Relaxed surfaces of Pd5B (P21/c)

Miller indices refer to the conventional cell with roughly a = 6.4 Å, b = 8.2 Å, c = 9.0 Å, beta = 134.5°. A slab's termination, or an adsorbate's site, needn't be the most stable one. Unless it was free, the lattice is the bulk crystal's, which may come from another functional.

A (010) slab (8 B and 40 Pd atoms), relaxed in RPBE:
48
Lattice="6.4538 0 0 0.0419 6.527 0 0 0 28.906" pbc="T T F"
Pd 2.268 0.343 7.238
Pd 4.832 1.649 7.223
Pd 0.98 2.952 7.222
Pd 3.58 4.259 7.15
Pd 6.167 5.574 7.237
B 0.325 1.002 7.268
B 3.604 4.303 9.172
Pd 1.609 4.918 9.248
Pd 2.906 2.288 9.263
Pd 5.558 3.594 9.251
Pd 4.239 6.257 9.26
Pd 0.312 0.983 9.354
Pd 2.243 0.274 11.345
Pd 3.576 4.244 11.339
Pd 6.16 5.539 11.291
Pd 4.87 1.609 11.358
B 2.879 2.229 11.407
Pd 0.931 2.94 11.356
Pd 0.333 0.979 13.407
Pd 5.489 3.539 13.416
Pd 1.671 4.87 13.409
B 6.131 5.489 13.352
Pd 4.178 6.197 13.407
Pd 2.922 2.282 13.471
Pd 3.574 4.245 15.434
Pd 2.318 0.33 15.499
Pd 4.825 1.657 15.497
Pd 1.007 2.988 15.49
Pd 6.163 5.548 15.499
B 0.365 1.038 15.554
Pd 5.565 3.587 17.55
B 3.617 4.298 17.499
Pd 1.626 4.918 17.548
Pd 0.336 0.988 17.615
Pd 2.92 2.283 17.567
Pd 4.253 6.253 17.561
Pd 2.257 0.27 19.646
Pd 3.589 4.239 19.643
Pd 6.184 5.544 19.552
Pd 4.887 1.609 19.658
B 2.892 2.224 19.734
Pd 0.938 2.933 19.655
B 6.17 5.525 21.638
Pd 0.329 0.953 21.669
Pd 5.516 3.575 21.684
Pd 1.664 4.878 21.683
Pd 4.228 6.184 21.668
Pd 2.915 2.268 21.756

A (010) slab with H added as an adsorbate (8 B, 1 H and 40 Pd atoms), relaxed in RPBE with the first 24 atoms held:
49
Lattice="6.4538 0 0 0.0419 6.527 0 0 0 28.906" pbc="T T F"
Pd 3.58 4.259 5.9
Pd 2.268 0.343 5.988
B 0.325 1.002 6.018
Pd 4.832 1.649 5.973
Pd 0.98 2.952 5.972
Pd 6.167 5.574 5.987
B 3.604 4.303 7.922
Pd 2.906 2.288 8.013
Pd 5.558 3.594 8.001
Pd 1.609 4.918 7.998
Pd 4.239 6.257 8.01
Pd 0.312 0.983 8.104
Pd 6.16 5.539 10.041
Pd 2.243 0.274 10.095
Pd 4.87 1.609 10.108
Pd 0.931 2.94 10.106
Pd 3.576 4.244 10.089
B 2.879 2.229 10.157
B 6.131 5.489 12.102
Pd 0.333 0.979 12.157
Pd 2.922 2.282 12.221
Pd 5.489 3.539 12.166
Pd 1.671 4.87 12.159
Pd 4.178 6.197 12.157
Pd 4.831 1.652 14.245
Pd 1.009 2.985 14.241
Pd 3.576 4.244 14.185
Pd 2.323 0.325 14.252
B 0.371 1.035 14.306
Pd 6.169 5.544 14.251
B 3.628 4.298 16.248
Pd 2.929 2.275 16.311
Pd 5.573 3.576 16.304
Pd 1.635 4.91 16.301
Pd 4.269 6.249 16.32
Pd 0.347 0.978 16.366
Pd 6.216 5.528 18.313
Pd 2.273 0.256 18.415
Pd 4.892 1.574 18.422
Pd 0.934 2.909 18.402
Pd 3.598 4.211 18.387
B 2.894 2.204 18.455
Pd 0.347 0.949 20.431
B 6.206 5.531 20.399
Pd 4.25 6.137 20.439
Pd 2.924 2.258 20.51
Pd 5.518 3.566 20.458
Pd 1.683 4.846 20.456
H 3.791 3.816 20.877

A (010) slab with H added as an adsorbate (8 B, 1 H and 40 Pd atoms), relaxed in RPBE with the first 24 atoms held:
49
Lattice="6.4538 0 0 0.0419 6.527 0 0 0 28.906" pbc="T T F"
Pd 3.58 4.259 5.9
Pd 2.268 0.343 5.988
B 0.325 1.002 6.018
Pd 4.832 1.649 5.973
Pd 0.98 2.952 5.972
Pd 6.167 5.574 5.987
B 3.604 4.303 7.922
Pd 2.906 2.288 8.013
Pd 5.558 3.594 8.001
Pd 1.609 4.918 7.998
Pd 4.239 6.257 8.01
Pd 0.312 0.983 8.104
Pd 6.16 5.539 10.041
Pd 2.243 0.274 10.095
Pd 4.87 1.609 10.108
Pd 0.931 2.94 10.106
Pd 3.576 4.244 10.089
B 2.879 2.229 10.157
B 6.131 5.489 12.102
Pd 0.333 0.979 12.157
Pd 2.922 2.282 12.221
Pd 5.489 3.539 12.166
Pd 1.671 4.87 12.159
Pd 4.178 6.197 12.157
Pd 2.314 0.333 14.248
Pd 4.826 1.662 14.248
Pd 1.004 2.991 14.242
Pd 3.572 4.251 14.18
Pd 6.161 5.551 14.25
B 0.363 1.041 14.306
B 3.61 4.31 16.239
Pd 2.914 2.292 16.31
Pd 5.555 3.589 16.302
Pd 1.619 4.923 16.301
Pd 4.247 6.262 16.314
Pd 0.333 0.992 16.37
Pd 6.175 5.529 18.312
Pd 2.225 0.284 18.414
Pd 4.868 1.618 18.394
Pd 0.934 2.939 18.423
Pd 3.565 4.259 18.39
B 2.875 2.239 18.457
Pd 0.272 0.965 20.443
Pd 1.661 4.88 20.449
B 6.176 5.514 20.396
Pd 4.219 6.191 20.445
Pd 2.934 2.266 20.508
Pd 5.493 3.578 20.45
H 4.568 1.421 20.769

A (010) slab with S added as an adsorbate (8 B, 40 Pd and 1 S atoms), relaxed in RPBE with the first 24 atoms held:
49
Lattice="6.4538 0 0 0.0419 6.527 0 0 0 28.906" pbc="T T F"
Pd 3.58 4.259 5.9
Pd 2.268 0.343 5.988
B 0.325 1.002 6.018
Pd 4.832 1.649 5.973
Pd 0.98 2.952 5.972
Pd 6.167 5.574 5.987
B 3.604 4.303 7.922
Pd 2.906 2.288 8.013
Pd 5.558 3.594 8.001
Pd 1.609 4.918 7.998
Pd 4.239 6.257 8.01
Pd 0.312 0.983 8.104
Pd 6.16 5.539 10.041
Pd 2.243 0.274 10.095
Pd 4.87 1.609 10.108
Pd 0.931 2.94 10.106
Pd 3.576 4.244 10.089
B 2.879 2.229 10.157
B 6.131 5.489 12.102
Pd 0.333 0.979 12.157
Pd 2.922 2.282 12.221
Pd 5.489 3.539 12.166
Pd 1.671 4.87 12.159
Pd 4.178 6.197 12.157
Pd 2.318 0.331 14.25
Pd 4.83 1.657 14.243
Pd 1.007 2.99 14.237
Pd 3.578 4.248 14.183
B 0.368 1.04 14.306
Pd 6.165 5.549 14.25
B 3.627 4.314 16.24
Pd 2.92 2.283 16.304
Pd 5.573 3.588 16.3
Pd 1.63 4.922 16.299
Pd 4.26 6.271 16.319
Pd 0.335 0.991 16.373
Pd 6.198 5.551 18.306
Pd 2.256 0.284 18.417
Pd 4.873 1.587 18.447
B 2.885 2.234 18.435
Pd 0.916 2.927 18.409
Pd 3.597 4.229 18.356
Pd 0.305 0.992 20.443
Pd 1.64 4.87 20.4
B 6.164 5.602 20.358
Pd 2.89 2.188 20.524
Pd 5.487 3.618 20.525
Pd 4.197 6.145 20.556
S 3.473 4.145 21.715

A (110) slab (12 B and 60 Pd atoms), relaxed in RPBE:
72
Lattice="9.1496 0 0 4.5228 9.4856 0 0 0 26.2416" pbc="T T F"
Pd 7.697 4.615 7.246
Pd 9.57 6.715 7.519
Pd 11.383 8.948 7.697
Pd 8.62 1.75 7.807
Pd 10.49 4.016 8.018
Pd 3.131 6.288 8.126
Pd 4.972 8.488 8.375
B 9.538 8.526 8.475
Pd 2.267 1.299 8.572
Pd 4.076 3.528 8.707
B 8.595 3.656 8.771
Pd 5.905 5.862 8.962
Pd 7.664 8.114 9.188
B 0.438 0.781 9.402
Pd 4.98 0.894 9.362
Pd 6.742 3.118 9.579
B 4.031 5.334 9.685
Pd 8.606 5.438 9.866
Pd 10.475 7.617 10.095
Pd 7.708 0.404 10.244
Pd 9.552 2.683 10.431
Pd 11.355 4.932 10.61
Pd 4.058 7.204 10.796
Pd 5.897 9.451 11.047
Pd 3.16 2.262 11.133
Pd 4.989 4.498 11.399
Pd 6.849 6.782 11.612
Pd 8.637 9.018 11.804
Pd 5.963 1.818 11.969
Pd 7.709 4.068 12.181
Pd 9.564 6.259 12.421
B 5.009 6.339 12.49
Pd 11.422 8.568 12.632
Pd 8.672 1.304 12.804
B 4.089 1.44 12.775
Pd 10.539 3.618 12.988
Pd 3.134 5.867 13.254
Pd 5 8.181 13.437
B 9.583 8.045 13.466
Pd 2.25 0.917 13.61
B 8.664 3.146 13.751
Pd 4.108 3.226 13.821
Pd 5.963 5.418 14.061
Pd 7.709 7.668 14.272
Pd 5.036 0.467 14.438
Pd 6.823 2.703 14.629
Pd 8.684 4.988 14.842
Pd 10.512 7.223 15.108
Pd 7.775 0.035 15.195
Pd 9.614 2.281 15.446
Pd 2.317 4.553 15.632
Pd 4.121 6.803 15.811
Pd 5.964 9.081 15.997
Pd 3.197 1.869 16.147
Pd 5.067 4.048 16.375
B 9.642 4.151 16.557
Pd 6.931 6.367 16.662
B 13.235 8.704 16.839
Pd 8.692 8.591 16.88
Pd 6.009 1.372 17.053
Pd 7.768 3.624 17.279
B 5.078 5.83 17.47
Pd 9.597 5.957 17.534
Pd 11.405 8.187 17.669
B 4.134 0.96 17.766
Pd 8.701 0.997 17.866
Pd 10.542 3.197 18.116
Pd 3.182 5.47 18.224
Pd 5.052 7.735 18.434
Pd 2.289 0.538 18.544
Pd 4.102 2.771 18.722
Pd 5.975 4.871 18.996

A (110) slab with H added as an adsorbate (12 B, 1 H and 60 Pd atoms), relaxed in RPBE with the first 36 atoms held:
73
Lattice="9.1496 0 0 4.5228 9.4856 0 0 0 26.2416" pbc="T T F"
Pd 7.697 4.615 5.996
Pd 9.57 6.715 6.269
Pd 11.383 8.948 6.447
Pd 8.62 1.75 6.557
Pd 10.49 4.016 6.768
Pd 3.131 6.288 6.876
Pd 4.972 8.488 7.125
B 9.538 8.526 7.225
Pd 2.267 1.299 7.322
Pd 4.076 3.528 7.457
B 8.595 3.656 7.521
Pd 5.905 5.862 7.712
Pd 7.664 8.114 7.938
Pd 4.98 0.894 8.112
B 0.438 0.781 8.152
Pd 6.742 3.118 8.329
B 4.031 5.334 8.435
Pd 8.606 5.438 8.616
Pd 10.475 7.617 8.845
Pd 7.708 0.404 8.994
Pd 9.552 2.683 9.181
Pd 11.355 4.932 9.36
Pd 4.058 7.204 9.546
Pd 5.897 9.451 9.797
Pd 3.16 2.262 9.883
Pd 4.989 4.498 10.149
Pd 6.849 6.782 10.362
Pd 8.637 9.018 10.554
Pd 5.963 1.818 10.719
Pd 7.709 4.068 10.931
B 5.009 6.339 11.24
Pd 9.564 6.259 11.171
Pd 11.422 8.568 11.382
B 4.089 1.44 11.525
Pd 8.672 1.304 11.554
Pd 10.539 3.618 11.738
Pd 3.132 5.87 12.007
B 9.586 8.045 12.216
Pd 4.997 8.181 12.189
Pd 2.251 0.915 12.358
B 8.663 3.145 12.497
Pd 4.106 3.224 12.575
Pd 5.956 5.413 12.815
Pd 7.709 7.66 13.014
Pd 5.035 0.463 13.188
Pd 6.822 2.698 13.375
Pd 8.682 4.984 13.599
Pd 10.499 7.214 13.862
Pd 7.768 0.028 13.956
Pd 9.607 2.266 14.193
Pd 2.306 4.542 14.381
Pd 4.116 6.791 14.575
Pd 5.972 9.075 14.742
Pd 3.191 1.869 14.904
Pd 5.063 4.043 15.139
B 9.643 4.118 15.307
Pd 6.938 6.37 15.404
Pd 8.681 8.589 15.62
B 13.26 8.697 15.585
Pd 5.995 1.378 15.797
Pd 7.761 3.623 16.02
B 5.109 5.827 16.222
Pd 9.559 5.946 16.307
Pd 11.385 8.205 16.415
B 4.125 0.947 16.513
Pd 8.687 0.987 16.61
Pd 10.53 3.167 16.872
Pd 3.195 5.402 16.988
H 11.019 6.608 17.193
Pd 5.055 7.718 17.181
Pd 2.28 0.521 17.293
Pd 4.101 2.739 17.501
Pd 5.971 4.845 17.754

A (110) slab with H added as an adsorbate (12 B, 1 H and 60 Pd atoms), relaxed in RPBE with the first 36 atoms held:
73
Lattice="9.1496 0 0 4.5228 9.4856 0 0 0 26.2416" pbc="T T F"
Pd 7.697 4.615 5.996
Pd 9.57 6.715 6.269
Pd 11.383 8.948 6.447
Pd 8.62 1.75 6.557
Pd 10.49 4.016 6.768
Pd 3.131 6.288 6.876
Pd 4.972 8.488 7.125
B 9.538 8.526 7.225
Pd 2.267 1.299 7.322
Pd 4.076 3.528 7.457
B 8.595 3.656 7.521
Pd 5.905 5.862 7.712
Pd 7.664 8.114 7.938
Pd 4.98 0.894 8.112
B 0.438 0.781 8.152
Pd 6.742 3.118 8.329
B 4.031 5.334 8.435
Pd 8.606 5.438 8.616
Pd 10.475 7.617 8.845
Pd 7.708 0.404 8.994
Pd 9.552 2.683 9.181
Pd 11.355 4.932 9.36
Pd 4.058 7.204 9.546
Pd 5.897 9.451 9.797
Pd 3.16 2.262 9.883
Pd 4.989 4.498 10.149
Pd 6.849 6.782 10.362
Pd 8.637 9.018 10.554
Pd 5.963 1.818 10.719
Pd 7.709 4.068 10.931
B 5.009 6.339 11.24
Pd 9.564 6.259 11.171
Pd 11.422 8.568 11.382
B 4.089 1.44 11.525
Pd 8.672 1.304 11.554
Pd 10.539 3.618 11.738
Pd 3.132 5.867 11.998
B 9.583 8.042 12.217
Pd 5.004 8.182 12.187
Pd 2.252 0.913 12.361
B 8.663 3.147 12.498
Pd 4.113 3.222 12.574
Pd 5.961 5.414 12.816
Pd 7.707 7.662 13.024
Pd 5.036 0.463 13.187
Pd 6.824 2.7 13.385
Pd 8.689 4.982 13.595
Pd 7.764 0.032 13.944
Pd 10.503 7.21 13.863
Pd 9.612 2.268 14.193
Pd 2.328 4.549 14.377
Pd 4.106 6.8 14.551
Pd 5.957 9.069 14.752
Pd 3.194 1.857 14.902
Pd 5.052 4.036 15.135
B 9.677 4.122 15.29
Pd 6.908 6.373 15.432
Pd 8.699 8.589 15.624
B 13.218 8.699 15.585
Pd 6.011 1.362 15.798
Pd 7.783 3.623 16.037
B 5.017 5.83 16.206
Pd 9.549 5.918 16.323
Pd 11.389 8.16 16.414
B 4.137 0.955 16.519
Pd 8.698 0.986 16.615
H 7.77 5.353 16.819
Pd 10.563 3.17 16.86
Pd 3.153 5.453 16.987
Pd 5.016 7.732 17.191
Pd 2.293 0.515 17.297
Pd 4.118 2.76 17.489
Pd 5.986 4.918 17.732

A (110) slab with H added as an adsorbate (12 B, 1 H and 60 Pd atoms), relaxed in RPBE with the first 36 atoms held:
73
Lattice="9.1496 0 0 4.5228 9.4856 0 0 0 26.2416" pbc="T T F"
Pd 7.697 4.615 5.996
Pd 9.57 6.715 6.269
Pd 11.383 8.948 6.447
Pd 8.62 1.75 6.557
Pd 10.49 4.016 6.768
Pd 3.131 6.288 6.876
Pd 4.972 8.488 7.125
B 9.538 8.526 7.225
Pd 2.267 1.299 7.322
Pd 4.076 3.528 7.457
B 8.595 3.656 7.521
Pd 5.905 5.862 7.712
Pd 7.664 8.114 7.938
Pd 4.98 0.894 8.112
B 0.438 0.781 8.152
Pd 6.742 3.118 8.329
B 4.031 5.334 8.435
Pd 8.606 5.438 8.616
Pd 10.475 7.617 8.845
Pd 7.708 0.404 8.994
Pd 9.552 2.683 9.181
Pd 11.355 4.932 9.36
Pd 4.058 7.204 9.546
Pd 5.897 9.451 9.797
Pd 3.16 2.262 9.883
Pd 4.989 4.498 10.149
Pd 6.849 6.782 10.362
Pd 8.637 9.018 10.554
Pd 5.963 1.818 10.719
Pd 7.709 4.068 10.931
B 5.009 6.339 11.24
Pd 9.564 6.259 11.171
Pd 11.422 8.568 11.382
B 4.089 1.44 11.525
Pd 8.672 1.304 11.554
Pd 10.539 3.618 11.738
Pd 3.135 5.866 12.007
B 9.585 8.044 12.216
Pd 5.002 8.18 12.186
Pd 2.248 0.919 12.359
B 8.665 3.143 12.499
Pd 4.107 3.224 12.575
Pd 5.96 5.413 12.81
Pd 7.708 7.665 13.014
Pd 5.038 0.464 13.187
Pd 6.827 2.697 13.381
Pd 8.681 4.986 13.586
Pd 7.776 0.028 13.941
Pd 10.51 7.21 13.857
Pd 9.616 2.276 14.205
Pd 2.311 4.542 14.39
Pd 4.116 6.788 14.568
Pd 5.965 9.074 14.746
Pd 3.198 1.857 14.9
Pd 5.067 4.044 15.121
B 9.628 4.156 15.297
Pd 6.936 6.359 15.401
Pd 8.693 8.566 15.615
B 13.237 8.696 15.581
Pd 6.001 1.356 15.798
Pd 7.763 3.61 16.026
B 5.094 5.821 16.215
Pd 9.582 5.946 16.291
Pd 11.404 8.177 16.41
B 4.129 0.92 16.506
Pd 8.685 0.98 16.621
Pd 10.5 3.17 16.893
Pd 3.167 5.492 17.004
Pd 5.055 7.726 17.176
Pd 2.294 0.521 17.291
Pd 4.149 2.772 17.455
Pd 6.002 4.889 17.744
H 2.759 3.909 17.792

A (110) slab with S added as an adsorbate (12 B, 60 Pd and 1 S atoms), relaxed in RPBE with the first 36 atoms held:
73
Lattice="9.1496 0 0 4.5228 9.4856 0 0 0 26.2416" pbc="T T F"
Pd 7.697 4.615 5.996
Pd 9.57 6.715 6.269
Pd 11.383 8.948 6.447
Pd 8.62 1.75 6.557
Pd 10.49 4.016 6.768
Pd 3.131 6.288 6.876
Pd 4.972 8.488 7.125
B 9.538 8.526 7.225
Pd 2.267 1.299 7.322
Pd 4.076 3.528 7.457
B 8.595 3.656 7.521
Pd 5.905 5.862 7.712
Pd 7.664 8.114 7.938
Pd 4.98 0.894 8.112
B 0.438 0.781 8.152
Pd 6.742 3.118 8.329
B 4.031 5.334 8.435
Pd 8.606 5.438 8.616
Pd 10.475 7.617 8.845
Pd 7.708 0.404 8.994
Pd 9.552 2.683 9.181
Pd 11.355 4.932 9.36
Pd 4.058 7.204 9.546
Pd 5.897 9.451 9.797
Pd 3.16 2.262 9.883
Pd 4.989 4.498 10.149
Pd 6.849 6.782 10.362
Pd 8.637 9.018 10.554
Pd 5.963 1.818 10.719
Pd 7.709 4.068 10.931
B 5.009 6.339 11.24
Pd 9.564 6.259 11.171
Pd 11.422 8.568 11.382
B 4.089 1.44 11.525
Pd 8.672 1.304 11.554
Pd 10.539 3.618 11.738
Pd 3.136 5.863 12.011
B 9.586 8.044 12.216
Pd 5.002 8.177 12.187
Pd 2.248 0.92 12.365
B 8.663 3.141 12.496
Pd 4.102 3.217 12.575
Pd 5.954 5.407 12.811
Pd 7.708 7.665 13.01
Pd 5.036 0.46 13.187
Pd 6.827 2.693 13.383
Pd 8.674 4.984 13.578
Pd 7.779 0.021 13.936
Pd 10.508 7.201 13.856
Pd 9.615 2.262 14.206
Pd 2.302 4.536 14.397
Pd 4.11 6.774 14.574
Pd 5.972 9.072 14.751
Pd 3.209 1.854 14.913
Pd 5.061 4.038 15.127
B 9.595 4.16 15.283
Pd 6.956 6.354 15.393
Pd 8.696 8.538 15.614
B 13.242 8.681 15.572
Pd 6 1.339 15.789
Pd 7.741 3.595 16.021
B 5.125 5.828 16.204
Pd 9.597 5.919 16.31
Pd 11.408 8.174 16.399
B 4.131 0.88 16.505
Pd 8.676 0.956 16.615
Pd 10.48 3.118 16.874
Pd 3.186 5.511 17.023
Pd 5.088 7.734 17.165
Pd 2.31 0.525 17.318
Pd 4.222 2.72 17.495
Pd 5.996 4.885 17.744
S 2.61 3.937 18.61

A (110) slab with S added as an adsorbate (12 B, 60 Pd and 1 S atoms), relaxed in RPBE with the first 36 atoms held:
73
Lattice="9.1496 0 0 4.5228 9.4856 0 0 0 26.2416" pbc="T T F"
Pd 7.697 4.615 5.996
Pd 9.57 6.715 6.269
Pd 11.383 8.948 6.447
Pd 8.62 1.75 6.557
Pd 10.49 4.016 6.768
Pd 3.131 6.288 6.876
Pd 4.972 8.488 7.125
B 9.538 8.526 7.225
Pd 2.267 1.299 7.322
Pd 4.076 3.528 7.457
B 8.595 3.656 7.521
Pd 5.905 5.862 7.712
Pd 7.664 8.114 7.938
Pd 4.98 0.894 8.112
B 0.438 0.781 8.152
Pd 6.742 3.118 8.329
B 4.031 5.334 8.435
Pd 8.606 5.438 8.616
Pd 10.475 7.617 8.845
Pd 7.708 0.404 8.994
Pd 9.552 2.683 9.181
Pd 11.355 4.932 9.36
Pd 4.058 7.204 9.546
Pd 5.897 9.451 9.797
Pd 3.16 2.262 9.883
Pd 4.989 4.498 10.149
Pd 6.849 6.782 10.362
Pd 8.637 9.018 10.554
Pd 5.963 1.818 10.719
Pd 7.709 4.068 10.931
B 5.009 6.339 11.24
Pd 9.564 6.259 11.171
Pd 11.422 8.568 11.382
B 4.089 1.44 11.525
Pd 8.672 1.304 11.554
Pd 10.539 3.618 11.738
Pd 3.135 5.873 11.992
B 9.577 8.036 12.212
Pd 4.999 8.187 12.193
Pd 2.25 0.912 12.363
B 8.666 3.149 12.497
Pd 4.118 3.219 12.565
Pd 5.964 5.418 12.813
Pd 7.701 7.669 13.022
Pd 5.041 0.457 13.19
Pd 6.824 2.701 13.37
Pd 8.692 4.985 13.607
Pd 10.517 7.222 13.85
Pd 7.782 0.042 13.967
Pd 9.609 2.281 14.197
Pd 2.362 4.57 14.355
Pd 4.117 6.828 14.568
Pd 5.942 9.098 14.788
Pd 3.171 1.868 14.885
Pd 5.041 4.075 15.114
B 9.748 4.141 15.289
Pd 6.918 6.386 15.407
Pd 8.684 8.545 15.6
B 13.221 8.724 15.634
Pd 5.967 1.312 15.796
Pd 7.79 3.69 15.977
B 5.065 5.849 16.205
Pd 9.624 5.937 16.27
Pd 11.409 8.142 16.431
B 4.017 0.881 16.454
Pd 8.678 1.03 16.708
Pd 10.615 3.181 16.866
Pd 3.204 5.447 17.005
Pd 5.043 7.721 17.224
Pd 2.261 0.503 17.347
Pd 4.209 2.678 17.485
S 6.738 2.515 17.722
Pd 5.998 4.898 17.773

A (110) slab with S added as an adsorbate (12 B, 60 Pd and 1 S atoms), relaxed in RPBE with the first 36 atoms held:
73
Lattice="9.1496 0 0 4.5228 9.4856 0 0 0 26.2416" pbc="T T F"
Pd 7.697 4.615 5.996
Pd 9.57 6.715 6.269
Pd 11.383 8.948 6.447
Pd 8.62 1.75 6.557
Pd 10.49 4.016 6.768
Pd 3.131 6.288 6.876
Pd 4.972 8.488 7.125
B 9.538 8.526 7.225
Pd 2.267 1.299 7.322
Pd 4.076 3.528 7.457
B 8.595 3.656 7.521
Pd 5.905 5.862 7.712
Pd 7.664 8.114 7.938
Pd 4.98 0.894 8.112
B 0.438 0.781 8.152
Pd 6.742 3.118 8.329
B 4.031 5.334 8.435
Pd 8.606 5.438 8.616
Pd 10.475 7.617 8.845
Pd 7.708 0.404 8.994
Pd 9.552 2.683 9.181
Pd 11.355 4.932 9.36
Pd 4.058 7.204 9.546
Pd 5.897 9.451 9.797
Pd 3.16 2.262 9.883
Pd 4.989 4.498 10.149
Pd 6.849 6.782 10.362
Pd 8.637 9.018 10.554
Pd 5.963 1.818 10.719
Pd 7.709 4.068 10.931
B 5.009 6.339 11.24
Pd 9.564 6.259 11.171
Pd 11.422 8.568 11.382
B 4.089 1.44 11.525
Pd 8.672 1.304 11.554
Pd 10.539 3.618 11.738
Pd 3.13 5.87 12.011
B 9.592 8.046 12.216
Pd 5.005 8.176 12.186
Pd 2.25 0.916 12.354
B 8.664 3.143 12.494
Pd 4.092 3.222 12.576
Pd 5.961 5.387 12.801
Pd 7.713 7.673 13.002
Pd 5.02 0.462 13.212
Pd 6.82 2.689 13.365
Pd 8.697 4.97 13.593
Pd 7.769 0.031 13.937
Pd 10.474 7.233 13.887
Pd 9.613 2.265 14.191
Pd 2.296 4.571 14.417
Pd 4.079 6.803 14.545
Pd 5.965 9.103 14.732
Pd 3.19 1.879 14.909
Pd 5.051 4.008 15.114
B 9.63 4.094 15.32
Pd 6.878 6.32 15.294
B 13.253 8.736 15.575
Pd 6.038 1.338 15.793
Pd 8.687 8.592 15.762
Pd 7.77 3.561 16.019
B 4.961 5.773 16.154
Pd 9.572 5.92 16.36
Pd 11.473 8.167 16.44
B 4.167 1.071 16.521
Pd 8.743 0.989 16.648
Pd 10.589 3.185 16.878
Pd 3.159 5.473 17.03
Pd 5.148 7.714 17.141
Pd 2.355 0.577 17.341
S 7.683 7.108 17.407
Pd 4.198 2.85 17.509
Pd 6.105 5.031 17.683

A (010) slab with H added as an adsorbate (4 B, 1 H and 20 Pd atoms), relaxed in RPBE with the first 12 atoms held:
25
Lattice="6.4538 0 0 0.0419 6.527 0 0 0 20.6126" pbc="T T F"
Pd 3.579 4.258 5.899
Pd 2.274 0.348 5.989
B 0.328 1.002 6.022
Pd 4.834 1.651 5.974
Pd 0.986 2.951 5.974
Pd 6.17 5.573 5.989
B 3.608 4.298 7.922
Pd 2.915 2.286 8.024
Pd 5.56 3.59 7.997
Pd 1.616 4.914 7.989
Pd 4.242 6.256 8.007
Pd 0.322 0.989 8.102
Pd 6.172 5.54 10.026
Pd 2.244 0.277 10.102
Pd 4.879 1.617 10.119
Pd 0.924 2.936 10.109
Pd 3.58 4.244 10.085
B 2.881 2.232 10.188
Pd 0.31 0.943 12.118
Pd 5.512 3.594 12.133
B 6.162 5.528 12.105
Pd 4.197 6.206 12.14
Pd 2.909 2.272 12.212
Pd 1.676 4.853 12.154
H 2.96 5.5 13.109

A (010) slab with H added as an adsorbate (4 B, 1 H and 20 Pd atoms), relaxed in RPBE with the first 12 atoms held:
25
Lattice="6.4538 0 0 0.0419 6.527 0 0 0 20.6126" pbc="T T F"
Pd 3.579 4.258 5.899
Pd 2.274 0.348 5.989
B 0.328 1.002 6.022
Pd 4.834 1.651 5.974
Pd 0.986 2.951 5.974
Pd 6.17 5.573 5.989
B 3.608 4.298 7.922
Pd 2.915 2.286 8.024
Pd 5.56 3.59 7.997
Pd 1.616 4.914 7.989
Pd 4.242 6.256 8.007
Pd 0.322 0.989 8.102
Pd 6.191 5.528 10.017
Pd 2.254 0.263 10.123
Pd 4.867 1.576 10.137
Pd 0.916 2.918 10.113
Pd 3.575 4.217 10.078
B 2.874 2.213 10.169
Pd 0.321 0.954 12.134
B 6.185 5.534 12.095
Pd 4.223 6.129 12.146
Pd 2.905 2.262 12.223
Pd 5.494 3.567 12.154
Pd 1.658 4.848 12.158
H 3.775 3.8 12.605

A (010) slab with H added as an adsorbate (4 B, 1 H and 20 Pd atoms), relaxed in RPBE with the first 12 atoms held:
25
Lattice="6.4538 0 0 0.0419 6.527 0 0 0 20.6126" pbc="T T F"
Pd 3.579 4.258 5.899
Pd 2.274 0.348 5.989
B 0.328 1.002 6.022
Pd 4.834 1.651 5.974
Pd 0.986 2.951 5.974
Pd 6.17 5.573 5.989
B 3.608 4.298 7.922
Pd 2.915 2.286 8.024
Pd 5.56 3.59 7.997
Pd 1.616 4.914 7.989
Pd 4.242 6.256 8.007
Pd 0.322 0.989 8.102
Pd 6.173 5.518 10.017
Pd 2.233 0.275 10.121
Pd 4.87 1.614 10.113
Pd 0.942 2.936 10.132
Pd 3.571 4.249 10.09
B 2.883 2.231 10.172
Pd 0.286 0.952 12.142
B 6.192 5.505 12.095
Pd 2.932 2.268 12.226
Pd 5.502 3.575 12.152
Pd 1.676 4.871 12.153
Pd 4.229 6.183 12.151
H 4.47 1.381 12.564

A (010) slab with OH added as an adsorbate (4 B, 1 H, 1 O and 20 Pd atoms), relaxed in RPBE with the first 12 atoms held:
26
Lattice="6.4538 0 0 0.0419 6.527 0 0 0 20.6126" pbc="T T F"
Pd 3.579 4.258 5.899
Pd 2.274 0.348 5.989
B 0.328 1.002 6.022
Pd 4.834 1.651 5.974
Pd 0.986 2.951 5.974
Pd 6.17 5.573 5.989
B 3.608 4.298 7.922
Pd 2.915 2.286 8.024
Pd 5.56 3.59 7.997
Pd 1.616 4.914 7.989
Pd 4.242 6.256 8.007
Pd 0.322 0.989 8.102
Pd 6.184 5.537 10.022
Pd 2.248 0.276 10.091
Pd 4.881 1.605 10.114
Pd 0.939 2.951 10.106
Pd 3.596 4.243 10.08
B 2.89 2.232 10.18
Pd 0.296 0.89 12.061
Pd 5.547 3.655 12.077
Pd 1.584 4.923 12.068
Pd 4.301 6.149 12.052
Pd 2.917 2.277 12.195
B 6.166 5.534 13.019
O 6.2 5.51 14.407
H 5.509 6.051 14.828

A (010) slab (4 B and 20 Pd atoms), relaxed in RPBE with the first 12 atoms held:
24
Lattice="6.4538 0 0 0.0419 6.527 0 0 0 20.6126" pbc="T T F"
Pd 3.579 4.258 5.899
Pd 2.274 0.348 5.989
B 0.328 1.002 6.022
Pd 4.834 1.651 5.974
Pd 0.986 2.951 5.974
Pd 6.17 5.573 5.989
B 3.608 4.298 7.922
Pd 2.915 2.286 8.024
Pd 5.56 3.59 7.997
Pd 1.616 4.914 7.989
Pd 4.242 6.256 8.007
Pd 0.322 0.989 8.102
Pd 6.172 5.537 10.009
Pd 2.256 0.27 10.102
Pd 4.877 1.612 10.122
Pd 0.933 2.936 10.112
Pd 3.58 4.24 10.088
B 2.885 2.229 10.189
Pd 0.325 0.953 12.116
Pd 5.51 3.576 12.133
Pd 1.66 4.876 12.133
B 6.166 5.525 12.088
Pd 4.22 6.177 12.121
Pd 2.914 2.27 12.212
